Relaxed structures from a DFT study of Bi on Ge's site at the 30° Shockley partial in Ge (Fd-3m)

They can include metastable forms and reference structures, such as a clean host or a free molecule. Learned potentials proposed many of the starting structures, and made any amorphous part.

The defect in the dipole's cell (BiGe575, charge -1), relaxed in r2SCAN:
576
Lattice="21.4749 -19.7064 0.976 20.3655 19.7064 -0.8394 0 0 16.0607" pbc="T T T"
Ge 12.514 9.429 -0.341
Ge 28.771 10.25 -0.283
Ge 17.224 6.144 -0.166
Ge 26.493 6.961 -0.185
Ge 19.526 9.416 -0.153
Ge 26.47 9.41 -0.196
Ge 14.854 10.244 -0.223
Ge 14.879 12.716 -0.205
Ge 17.279 3.686 -0.095
Ge 24.24 3.682 -0.073
Ge 24.187 6.137 -0.133
Ge 19.546 6.957 -0.135
Ge 21.847 10.232 -0.147
Ge 21.855 12.691 -0.119
Ge 17.224 13.515 -0.129
Ge 24.171 13.511 -0.145
Ge 17.288 15.975 -0.053
Ge 24.21 15.969 -0.08
Ge 21.938 2.858 -0.049
Ge 19.63 16.807 -0.027
Ge 19.743 -0.418 0.087
Ge 15.199 0.404 0.072
Ge 22.041 0.402 0.066
Ge 12.936 -0.431 0.152
Ge 12.97 -2.903 0.285
Ge 26.867 -2.869 0.275
Ge 29.325 -6.949 0.426
Ge 10.747 -6.306 0.458
Ge 31.661 -6.083 0.523
Ge 10.741 -3.899 0.457
Ge 31.656 -3.585 0.466
Ge 8.409 -7.026 0.581
Ge 6.146 -2.895 0.698
Ge 34.037 -2.815 0.855
Ge 6.214 -0.409 0.871
Ge 3.961 0.429 0.968
Ge 41.337 -0.429 1.114
Ge 39.063 0.412 1.178
Ge 4.237 2.887 1.198
Ge 34.321 -0.363 1.294
Ge 6.606 3.688 1.279
Ge 6.65 6.156 1.366
Ge 34.568 3.747 1.475
Ge 34.582 6.191 1.53
Ge 8.998 6.942 1.578
Ge 11.347 10.276 1.637
Ge 32.248 3.016 1.702
Ge 13.712 6.139 1.744
Ge 29.93 7.059 1.715
Ge 29.929 9.484 1.717
Ge 9.604 -0.655 1.79
Ge 11.436 2.811 1.752
Ge 13.755 3.672 1.831
Ge 27.655 6.158 1.819
Ge 16.041 6.96 1.824
Ge 16.03 9.424 1.799
Ge 25.313 10.226 1.821
Ge 25.314 12.676 1.844
Ge 18.455 2.862 1.939
Ge 25.406 2.869 1.942
Ge 20.767 3.68 1.946
Ge 27.702 3.701 1.873
Ge 20.711 6.136 1.884
Ge 23.025 6.954 1.875
Ge 23.002 9.408 1.859
Ge 18.361 10.235 1.852
Ge 18.379 12.695 1.881
Ge 20.706 13.515 1.899
Ge 30.089 -0.387 2.024
Ge 20.762 15.973 1.972
Ge 23.085 16.804 1.953
Ge 16.285 -0.42 2.134
Ge 23.205 -0.421 2.089
Ge 11.751 0.383 2.132
Ge 18.583 0.407 2.093
Ge 25.485 0.412 2.074
Ge 18.774 -16.819 2.184
Ge 21.094 -15.987 2.167
Ge 21.141 -13.528 2.244
Ge 21.06 -3.695 2.212
Ge 16.42 -2.876 2.225
Ge 23.369 -2.875 2.22
Ge 16.522 -12.694 2.3
Ge 23.466 -12.709 2.261
Ge 16.521 -10.243 2.33
Ge 23.48 -10.247 2.294
Ge 18.832 -9.424 2.29
Ge 25.809 -9.432 2.343
Ge 18.807 -6.97 2.279
Ge 25.796 -6.969 2.323
Ge 14.171 -6.165 2.346
Ge 21.119 -6.151 2.269
Ge 14.128 -3.711 2.291
Ge 28.077 -3.677 2.323
Ge 32.262 0.644 2.328
Ge 28.124 -6.144 2.405
Ge 9.584 -3.011 2.431
Ge 30.398 -2.815 2.404
Ge 30.494 -10.277 2.51
Ge 11.893 -9.459 2.459
Ge 11.881 -7.021 2.48
Ge 32.842 -6.943 2.566
Ge 7.255 -6.218 2.61
Ge 7.278 -3.779 2.652
Ge 35.193 -6.156 2.769
Ge 35.238 -3.687 2.844
Ge 7.584 0.374 2.799
Ge 37.614 -2.895 2.935
Ge 2.863 -0.43 2.973
Ge 0.59 0.415 3.032
Ge 37.919 -0.438 3.162
Ge 35.66 0.394 3.243
Ge 7.803 2.823 3.269
Ge 35.701 2.878 3.437
Ge 10.177 6.082 3.623
Ge 33.43 7.002 3.561
Ge 10.174 3.585 3.685
Ge 31.104 3.882 3.695
Ge 31.09 6.29 3.701
Ge 12.511 6.941 3.724
Ge 12.515 9.427 3.676
Ge 26.497 6.969 3.834
Ge 26.474 9.42 3.821
Ge 14.854 10.241 3.793
Ge 28.777 10.259 3.75
Ge 14.876 12.711 3.814
Ge 14.948 2.855 3.884
Ge 28.87 2.893 3.875
Ge 17.27 3.68 3.924
Ge 24.245 3.687 3.945
Ge 17.217 6.141 3.852
Ge 24.192 6.142 3.885
Ge 19.54 6.956 3.883
Ge 19.525 9.415 3.864
Ge 21.846 10.233 3.87
Ge 21.861 12.692 3.897
Ge 17.218 13.517 3.889
Ge 24.18 13.513 3.87
Ge 24.23 15.972 3.933
Ge 28.919 0.421 4.016
Ge 21.943 2.862 3.967
Ge 17.275 15.978 3.969
Ge 19.615 16.806 3.992
Ge 19.773 -0.416 4.1
Ge 26.645 -0.409 4.095
Ge 15.073 0.402 4.122
Ge 22.063 0.407 4.087
Ge 22.23 -16.817 4.165
Ge 17.637 -15.986 4.216
Ge 24.567 -15.986 4.191
Ge 17.589 -3.699 4.234
Ge 24.557 -3.695 4.249
Ge 19.89 -2.872 4.208
Ge 12.767 -0.455 4.231
Ge 17.67 -13.528 4.288
Ge 24.623 -13.525 4.272
Ge 19.985 -12.705 4.261
Ge 26.962 -12.713 4.339
Ge 19.992 -10.246 4.294
Ge 15.364 -9.427 4.348
Ge 22.311 -9.427 4.298
Ge 15.342 -6.976 4.341
Ge 22.291 -6.969 4.285
Ge 17.646 -6.153 4.288
Ge 24.612 -6.153 4.315
Ge 12.971 -2.903 4.308
Ge 26.872 -2.86 4.293
Ge 13.066 -10.272 4.429
Ge 26.987 -10.243 4.365
Ge 29.335 -6.943 4.439
Ge 29.326 -9.428 4.487
Ge 10.698 -6.172 4.485
Ge 31.674 -6.087 4.535
Ge 10.684 -3.71 4.49
Ge 31.688 -3.592 4.474
Ge 8.4 -7.007 4.609
Ge 6.19 -2.927 4.708
Ge 6.412 -0.46 4.824
Ge 34.084 -2.849 4.855
Ge 4.114 0.406 4.941
Ge 32.318 0.64 4.906
Ge 34.469 -0.415 5.213
Ge 41.265 -0.428 5.152
Ge 38.989 0.411 5.221
Ge 4.259 2.877 5.204
Ge 6.619 3.68 5.275
Ge 6.659 6.151 5.371
Ge 34.59 3.768 5.47
Ge 34.59 6.205 5.544
Ge 32.292 2.988 5.601
Ge 9.004 6.942 5.588
Ge 29.953 7.016 5.749
Ge 29.94 9.452 5.74
Ge 11.346 10.277 5.653
Ge 11.404 2.793 5.783
Ge 13.7 6.127 5.766
Ge 27.66 6.154 5.833
Ge 16.033 6.953 5.842
Ge 16.026 9.419 5.815
Ge 25.311 10.223 5.84
Ge 30.281 -0.354 5.945
Ge 13.736 3.655 5.852
Ge 27.707 3.701 5.882
Ge 20.712 6.137 5.899
Ge 23.024 6.955 5.891
Ge 22.999 9.408 5.875
Ge 18.358 10.233 5.867
Ge 18.378 12.695 5.895
Ge 25.308 12.672 5.868
Ge 20.706 13.516 5.912
Ge 18.459 2.864 5.953
Ge 25.414 2.866 5.957
Ge 20.769 3.682 5.961
Ge 20.763 15.976 5.982
Ge 23.09 16.808 5.961
Ge 16.316 -0.422 6.103
Ge 23.225 -0.418 6.114
Ge 18.602 0.409 6.082
Ge 25.518 0.411 6.099
Ge 18.762 -16.82 6.207
Ge 21.085 -15.985 6.187
Ge 21.063 -3.692 6.228
Ge 16.422 -2.879 6.232
Ge 23.373 -2.873 6.236
Ge 21.135 -13.526 6.262
Ge 16.53 -12.689 6.311
Ge 23.461 -12.702 6.279
Ge 16.525 -10.239 6.344
Ge 23.482 -10.24 6.31
Ge 18.835 -9.421 6.307
Ge 18.809 -6.967 6.298
Ge 25.807 -6.957 6.337
Ge 21.121 -6.148 6.286
Ge 14.132 -3.717 6.312
Ge 28.109 -3.654 6.333
Ge 11.577 0.357 6.256
Ge 11.894 -9.467 6.441
Ge 25.813 -9.423 6.36
Ge 11.884 -7.031 6.441
Ge 14.176 -6.171 6.353
Ge 28.14 -6.127 6.416
Ge 30.446 -2.794 6.405
Ge 30.495 -10.278 6.523
Ge 32.838 -6.943 6.588
Ge 7.246 -6.22 6.642
Ge 9.551 -3.001 6.583
Ge 7.255 -3.785 6.708
Ge 35.189 -6.163 6.79
Ge 35.232 -3.698 6.876
Ge 2.908 -0.424 6.932
Ge 7.403 0.413 6.924
Ge 37.595 -2.889 6.958
Ge 0.621 0.414 7.004
Ge 37.798 -0.421 7.2
Ge 9.536 -0.649 7.259
Ge 35.516 0.435 7.278
Ge 7.768 2.847 7.302
Ge 35.667 2.903 7.459
Ge 10.168 6.088 7.642
Ge 33.428 7.01 7.574
Ge 10.156 3.593 7.707
Ge 31.177 3.692 7.701
Ge 31.138 6.152 7.702
Ge 12.505 6.944 7.741
Ge 12.513 9.429 7.692
Ge 26.497 6.957 7.848
Ge 26.473 9.407 7.835
Ge 14.854 10.239 7.81
Ge 28.775 10.242 7.759
Ge 14.877 12.709 7.831
Ge 14.963 2.854 7.897
Ge 28.885 2.885 7.877
Ge 17.276 3.688 7.938
Ge 17.222 6.147 7.867
Ge 24.189 6.136 7.899
Ge 19.544 6.959 7.898
Ge 19.524 9.417 7.88
Ge 21.844 10.234 7.886
Ge 21.853 12.692 7.914
Ge 17.218 13.521 7.902
Ge 24.168 13.512 7.888
Ge 29.098 0.438 7.986
Ge 21.942 2.858 7.981
Ge 24.245 3.682 7.956
Ge 17.277 15.983 7.981
Ge 24.208 15.97 7.952
Ge 19.621 16.809 8.004
Ge 19.744 -0.418 8.119
Ge 26.779 -0.402 8.074
Ge 15.195 0.405 8.106
Ge 22.044 0.402 8.098
Ge 22.236 -16.819 8.175
Ge 17.619 -15.987 8.235
Ge 24.574 -15.99 8.195
Ge 17.583 -3.696 8.249
Ge 19.885 -2.873 8.223
Ge 12.934 -0.431 8.185
Ge 17.663 -13.529 8.306
Ge 24.626 -13.528 8.28
Ge 19.98 -12.705 8.278
Ge 26.966 -12.721 8.349
Ge 19.994 -10.246 8.31
Ge 22.313 -9.425 8.314
Ge 22.298 -6.965 8.299
Ge 17.637 -6.152 8.304
Ge 24.621 -6.146 8.328
Ge 24.571 -3.686 8.259
Ge 12.969 -2.903 8.317
Ge 26.893 -2.857 8.301
Ge 13.048 -10.251 8.444
Ge 26.988 -10.249 8.378
Ge 15.358 -9.433 8.364
Ge 15.332 -6.982 8.358
Ge 29.325 -9.428 8.501
Ge 29.332 -6.943 8.455
Ge 10.747 -6.308 8.49
Ge 10.741 -3.901 8.489
Ge 31.684 -3.584 8.498
Ge 8.411 -7.031 8.619
Ge 31.665 -6.08 8.554
Ge 6.143 -2.891 8.732
Ge 34.066 -2.819 8.866
Ge 6.213 -0.407 8.904
Ge 3.959 0.429 9
Ge 41.297 -0.425 9.138
Ge 34.231 -0.358 9.196
Ge 39.008 0.409 9.203
Ge 4.236 2.888 9.229
Ge 6.604 3.688 9.309
Ge 6.649 6.156 9.396
Ge 34.543 3.76 9.501
Ge 34.579 6.195 9.557
Ge 8.997 6.944 9.608
Ge 32.284 2.86 9.709
Ge 29.97 6.984 9.722
Ge 29.947 9.428 9.735
Ge 11.344 10.28 9.67
Ge 9.604 -0.655 9.824
Ge 11.435 2.811 9.783
Ge 13.711 6.14 9.776
Ge 27.67 6.144 9.842
Ge 16.027 9.427 9.834
Ge 13.754 3.673 9.862
Ge 27.717 3.689 9.893
Ge 20.712 6.136 9.914
Ge 16.039 6.962 9.858
Ge 23.026 6.953 9.905
Ge 23.002 9.408 9.889
Ge 18.358 10.237 9.883
Ge 25.314 10.224 9.851
Ge 18.375 12.698 9.911
Ge 25.314 12.674 9.874
Ge 20.702 13.517 9.93
Ge 18.457 2.862 9.969
Ge 25.421 2.861 9.962
Ge 20.769 3.679 9.975
Ge 20.756 15.976 10.002
Ge 23.08 16.806 9.984
Ge 23.252 -0.419 10.096
Ge 30.236 -0.342 10.052
Ge 18.583 0.407 10.122
Ge 25.553 0.404 10.06
Ge 18.76 -16.822 10.217
Ge 21.083 -15.99 10.198
Ge 21.065 -3.693 10.239
Ge 23.377 -2.874 10.243
Ge 16.285 -0.422 10.164
Ge 11.75 0.384 10.164
Ge 21.136 -13.53 10.274
Ge 16.52 -12.696 10.331
Ge 23.462 -12.71 10.291
Ge 23.48 -10.247 10.324
Ge 18.832 -9.424 10.32
Ge 18.81 -6.969 10.308
Ge 21.122 -6.149 10.297
Ge 14.127 -3.716 10.321
Ge 28.099 -3.669 10.346
Ge 16.419 -2.878 10.255
Ge 16.522 -10.246 10.359
Ge 25.809 -9.431 10.373
Ge 25.801 -6.966 10.352
Ge 14.171 -6.171 10.376
Ge 28.129 -6.137 10.433
Ge 30.413 -2.788 10.421
Ge 30.492 -10.276 10.54
Ge 11.895 -9.47 10.487
Ge 11.881 -7.03 10.51
Ge 9.584 -3.013 10.462
Ge 32.837 -6.939 10.602
Ge 7.255 -6.217 10.64
Ge 32.432 0.575 10.58
Ge 7.278 -3.779 10.683
Ge 35.188 -6.153 10.8
Ge 7.585 0.375 10.83
Ge 35.23 -3.686 10.874
Ge 37.601 -2.885 10.971
Ge 2.849 -0.428 10.998
Ge 0.571 0.415 11.053
Ge 37.855 -0.422 11.202
Ge 35.577 0.423 11.175
Ge 7.803 2.825 11.299
Ge 35.67 2.894 11.461
Ge 33.426 6.988 11.594
Ge 10.173 3.587 11.715
Ge 31.117 3.786 11.673
Ge 10.177 6.084 11.653
Ge 31.104 6.215 11.737
Ge 12.514 9.43 11.707
Ge 12.511 6.944 11.755
Ge 26.478 9.412 11.847
Ge 14.851 10.249 11.828
Ge 28.786 10.238 11.761
Ge 14.869 12.723 11.85
Ge 14.949 2.855 11.914
Ge 28.862 2.882 11.91
Ge 17.217 6.14 11.883
Ge 24.198 6.136 11.909
Ge 19.541 6.955 11.912
Ge 26.506 6.96 11.856
Ge 19.525 9.415 11.893
Ge 21.846 10.233 11.899
Ge 21.86 12.693 11.925
Ge 17.214 13.519 11.92
Ge 24.18 13.513 11.898
Ge 28.937 0.419 11.98
Ge 21.949 2.859 11.992
Ge 17.271 3.679 11.954
Ge 24.253 3.68 11.965
Ge 17.271 15.979 11.996
Ge 24.229 15.972 11.961
Ge 19.61 16.808 12.023
Ge 19.788 -0.417 12.119
Ge 26.665 -0.415 12.114
Ge 22.085 0.404 12.096
Ge 22.224 -16.818 12.195
Ge 17.618 -15.989 12.25
Ge 24.562 -15.987 12.221
Ge 19.893 -2.873 12.235
Ge 15.074 0.401 12.152
Ge 17.664 -13.531 12.321
Ge 24.62 -13.526 12.302
Ge 19.979 -12.707 12.291
Ge 19.989 -10.248 12.324
Ge 22.309 -9.43 12.328
Ge 22.289 -6.971 12.314
Ge 17.646 -6.155 12.317
Ge 24.61 -6.157 12.342
Ge 17.591 -3.7 12.262
Ge 24.556 -3.697 12.274
Ge 12.971 -2.905 12.338
Ge 26.872 -2.869 12.312
Ge 12.768 -0.457 12.261
Ge 26.959 -12.714 12.369
Ge 26.985 -10.245 12.395
Ge 15.361 -9.434 12.378
Ge 15.341 -6.982 12.371
Ge 13.063 -10.284 12.462
Ge 29.323 -9.428 12.517
Ge 29.329 -6.945 12.47
Ge 10.7 -6.177 12.513
Ge 10.684 -3.714 12.52
Ge 31.668 -3.577 12.499
Ge 8.405 -7.022 12.629
Ge 31.664 -6.075 12.569
Ge 6.188 -2.925 12.736
Ge 34.058 -2.831 12.871
Ge 6.408 -0.458 12.851
Ge 4.109 0.408 12.965
Ge 34.4 -0.389 13.179
Ge 41.254 -0.426 13.178
Ge 38.976 0.413 13.243
Ge 4.258 2.877 13.232
Ge 6.619 3.68 13.304
Ge 6.659 6.151 13.401
Ge 34.58 3.765 13.52
Ge 34.589 6.203 13.581
Ge 9.003 6.943 13.619
Ge 32.248 3.089 13.703
Ge 11.346 10.282 13.684
Ge 11.405 2.793 13.812
Ge 13.701 6.127 13.795
Ge 29.951 7.012 13.761
Ge 16.026 9.42 13.845
Ge 29.939 9.448 13.759
Ge 13.737 3.655 13.882
Ge 27.699 3.697 13.916
Ge 20.715 6.136 13.926
Ge 27.659 6.152 13.864
Ge 16.033 6.953 13.872
Ge 23.028 6.952 13.915
Ge 23.002 9.406 13.902
Ge 18.359 10.232 13.896
Ge 25.313 10.221 13.865
Ge 18.38 12.694 13.922
Ge 25.309 12.67 13.894
Ge 20.708 13.516 13.94
Ge 29.984 -0.437 14.041
Ge 18.462 2.862 13.98
Ge 25.407 2.864 13.987
Ge 20.773 3.679 13.987
Ge 20.766 15.975 14.008
Ge 23.091 16.808 13.989
Ge 16.323 -0.423 14.129
Ge 23.219 -0.421 14.135
Ge 18.611 0.407 14.104
Ge 25.508 0.408 14.113
Ge 18.754 -16.82 14.236
Ge 21.078 -15.988 14.217
Ge 21.131 -13.53 14.291
Ge 16.528 -12.687 14.347
Ge 23.456 -12.708 14.309
Ge 23.473 -10.25 14.34
Ge 18.834 -9.422 14.338
Ge 18.808 -6.968 14.328
Ge 21.12 -6.15 14.316
Ge 14.134 -3.718 14.341
Ge 21.062 -3.694 14.257
Ge 16.424 -2.879 14.261
Ge 23.372 -2.876 14.262
Ge 11.577 0.357 14.285
Ge 16.524 -10.239 14.377
Ge 25.802 -9.438 14.39
Ge 25.787 -6.978 14.368
Ge 14.176 -6.172 14.383
Ge 28.113 -6.16 14.449
Ge 28.062 -3.7 14.363
Ge 30.377 -2.843 14.435
Ge 11.895 -9.472 14.472
Ge 11.885 -7.034 14.471
Ge 30.494 -10.275 14.553
Ge 32.837 -6.935 14.615
Ge 9.551 -3.002 14.61
Ge 7.248 -6.224 14.661
Ge 7.256 -3.788 14.731
Bi 32.366 0.583 14.664
Ge 35.182 -6.134 14.825
Ge 35.218 -3.656 14.903
Ge 37.602 -2.89 14.992
Ge 2.91 -0.424 14.958
Ge 0.626 0.415 15.027
Ge 7.401 0.413 14.952
Ge 9.535 -0.649 15.285
Ge 37.86 -0.434 15.258
Ge 35.577 0.392 15.309
Ge 7.768 2.847 15.332
Ge 35.674 2.873 15.493
Ge 33.423 7.014 15.613
Ge 10.156 3.593 15.736
Ge 10.168 6.088 15.672
Ge 31.114 3.827 15.76
Ge 31.097 6.255 15.774
Ge 12.506 6.944 15.77
Ge 14.964 2.854 15.925
Ge 28.86 2.889 15.923
Ge 28.914 0.42 16.058
Ge 22.238 -16.818 16.202
Ge 24.575 -15.99 16.225
Ge 26.644 -0.416 16.155
Ge 17.617 -15.989 16.268
Ge 17.663 -13.53 16.338
Ge 24.626 -13.529 16.309
Ge 19.98 -12.708 16.309
Ge 19.99 -10.25 16.34
Ge 22.309 -9.43 16.345
Ge 22.289 -6.972 16.331
Ge 17.637 -6.15 16.334
Ge 17.584 -3.694 16.28
Ge 24.552 -3.698 16.294
Ge 19.886 -2.873 16.253
Ge 26.966 -12.723 16.379
Ge 26.986 -10.251 16.408
Ge 15.359 -9.428 16.395
Ge 15.333 -6.978 16.389
Ge 24.61 -6.157 16.36
Ge 13.05 -10.247 16.48
Ge 29.323 -9.432 16.533
